Relaxed structures: F-43m ZnSe(110) on Fm-3m Na2O(110)

1 cell of ZnSe(110) on 1 of Na2O(110), with [1-10] along [1-10]; the film is strained by −3.2% and −3.2% in the plane and +2.6% along its normal. The learned potential PET-MAD placed the film on the substrate, for up to three pairs of terminations. DFT then relaxed up to 6 Å on each side of the interface, with the rest of the substrate held and the rest of the film rigid, and the same atoms of each slab alone.

The strained slab of F-43m ZnSe(110) alone (10 Se and 10 Zn atoms), relaxed in r2SCAN+rVV10:
20
Lattice="3.8615 0 0 0 5.461 0 0 0 32" pbc="T T F"
Se 1.937 3.317 6.593
Zn 0.004 4.473 7.263
Zn 1.94 2.182 8.736
Se 0.009 0.739 8.882
Se 1.94 3.44 10.859
Zn 0.01 4.872 10.918
Se 0.009 0.737 12.93
Zn 1.94 2.16 12.93
Se 1.94 3.467 14.978
Zn 0.009 4.891 14.978
Se 0.009 0.737 17.025
Zn 1.94 2.16 17.025
Se 1.94 3.467 19.073
Zn 0.009 4.891 19.073
Se 0.009 0.711 21.144
Zn 1.941 2.143 21.082
Se 1.939 3.473 23.116
Zn 0.01 4.915 23.264
Zn 1.936 1.751 24.736
Se 0.007 0.593 25.407
